Relaxed structures: Im-3m Na(110) on Cmcm ScGe2(021)

8 cells of Na(110) on 3 of ScGe2(021), with [1-1-2] along [31-2]; the film is strained by +0.1% and −1.9% in the plane and +0.8% along its normal. The learned potential PET-MAD placed the film on the substrate, for up to three pairs of terminations. DFT then relaxed up to 6 Å on each side of the interface, with the rest of the substrate held and the rest of the film rigid, and the same atoms of each slab alone.

The interface (Ge48Na32Sc24), relaxed in r2SCAN+rVV10:
104
Lattice="5.8022 8.3773 0 -5.8022 8.3773 0 0 0 38.4" pbc="T T F"
Ge -1.934 5.189 7.451
Ge 1.934 5.189 7.451
Ge 0 13.567 7.451
Ge -3.864 9.776 8.009
Ge 0.004 9.776 8.009
Ge 3.872 9.776 8.009
Sc -3.867 6.969 8.548
Sc 0.001 6.969 8.548
Sc 3.869 6.969 8.548
Sc 0.001 3.429 8.793
Sc -1.933 11.806 8.793
Sc 1.935 11.806 8.793
Ge 0.003 0.536 9.449
Ge -1.931 8.913 9.449
Ge 1.938 8.913 9.449
Ge -1.934 5.342 9.897
Ge 1.934 5.342 9.897
Ge 0 13.719 9.897
Ge -1.935 2.995 10.814
Ge 1.933 2.995 10.814
Ge -0.001 11.372 10.814
Ge -3.868 8.031 11.28
Ge 0 8.031 11.28
Ge 3.868 8.031 11.28
Sc 0 5.204 11.933
Sc -1.934 13.581 11.933
Sc 1.934 13.581 11.933
Sc -0.001 1.605 12.265
Sc -1.935 9.982 12.265
Sc 1.933 9.982 12.265
Ge -1.934 7.151 12.92
Ge 1.934 7.151 12.92
Ge 0 15.528 12.92
Ge -1.934 3.733 13.309
Ge 1.934 3.733 13.309
Ge 0 12.111 13.309
Ge -3.868 9.754 14.235
Ge 0 9.754 14.235
Ge 3.868 9.754 14.235
Ge -3.868 6.336 14.624
Ge 0 6.336 14.624
Ge 3.868 6.336 14.624
Sc -0.001 3.5 15.329
Sc -1.935 11.864 15.324
Sc 1.933 11.864 15.325
Sc -1.94 8.263 15.631
Sc 1.938 8.264 15.632
Sc -0.001 16.637 15.629
Ge -1.934 5.456 16.223
Ge 1.934 5.455 16.224
Ge -0.001 13.823 16.203
Ge -0.002 10.446 16.718
Ge -3.871 10.464 16.715
Ge 3.867 10.463 16.715
Ge -0.003 8.124 17.646
Ge -3.882 8.165 17.67
Ge 3.875 8.166 17.675
Ge -0.004 4.633 18.114
Ge -1.937 12.977 18.101
Ge 1.929 12.979 18.099
Sc -0.003 1.763 18.741
Sc -1.945 10.109 18.756
Sc 1.938 10.11 18.755
Sc -0.004 14.938 18.841
Sc -1.962 6.601 18.875
Sc 1.954 6.6 18.876
Ge -1.943 3.836 19.593
Ge 1.933 3.836 19.595
Ge -0.003 12.165 19.576
Ge -3.999 8.287 20.146
Ge -0.005 8.287 20.117
Ge 3.989 8.286 20.153
Na -0.012 5.276 21.423
Na -1.866 13.63 21.407
Na 1.851 13.644 21.403
Na -4.011 10.642 21.99
Na 0.001 10.607 22.012
Na 3.948 10.646 21.99
Na -2.015 7.933 22.236
Na 1.987 7.911 22.238
Na -0.077 16.236 23.766
Na -0.083 3.643 24.996
Na -2.98 5.684 25.024
Na 2.802 5.687 25.025
Na -0.107 12.088 25.061
Na -0.078 7.806 25.162
Na -2.968 9.882 25.208
Na 2.783 9.905 25.198
Na -0.113 1.531 27.969
Na -0.113 5.72 27.969
Na -3.014 7.814 27.969
Na 2.788 7.814 27.969
Na -0.113 9.908 27.969
Na -3.014 12.003 27.969
Na 2.788 12.003 27.969
Na -0.113 14.097 27.969
Na -0.113 3.629 30.948
Na -3.014 5.724 30.948
Na 2.788 5.724 30.948
Na -0.113 7.818 30.948
Na -3.014 9.912 30.948
Na 2.788 9.912 30.948
Na -0.113 12.007 30.948
Na -0.113 16.195 30.948

The strained slab of Im-3m Na(110) alone (Na32), relaxed in r2SCAN+rVV10:
32
Lattice="5.8022 8.3773 0 -5.8022 8.3773 0 0 0 22.4" pbc="T T F"
Na 2.779 7.829 6.721
Na -3.073 7.9 6.716
Na 2.789 12.039 6.721
Na -0.164 14.061 6.717
Na -0.105 1.536 6.761
Na -0.117 5.733 6.76
Na -0.126 9.908 6.765
Na -3.053 12.031 6.753
Na -0.139 3.635 9.718
Na 2.721 5.719 9.722
Na -3.056 5.76 9.745
Na -0.152 7.792 9.724
Na -0.173 12.036 9.7
Na -0.128 16.212 9.738
Na -3.065 9.93 9.784
Na 2.784 9.918 9.759
Na -0.148 1.545 12.706
Na -0.148 5.734 12.706
Na -3.049 7.828 12.706
Na 2.753 7.828 12.706
Na -0.148 9.922 12.706
Na -3.049 12.016 12.706
Na 2.753 12.016 12.706
Na -0.148 14.111 12.706
Na -0.148 3.643 15.684
Na -3.049 5.737 15.684
Na 2.753 5.737 15.684
Na -0.148 7.832 15.684
Na -3.049 9.926 15.684
Na 2.753 9.926 15.684
Na -0.148 12.02 15.684
Na -0.148 16.209 15.684
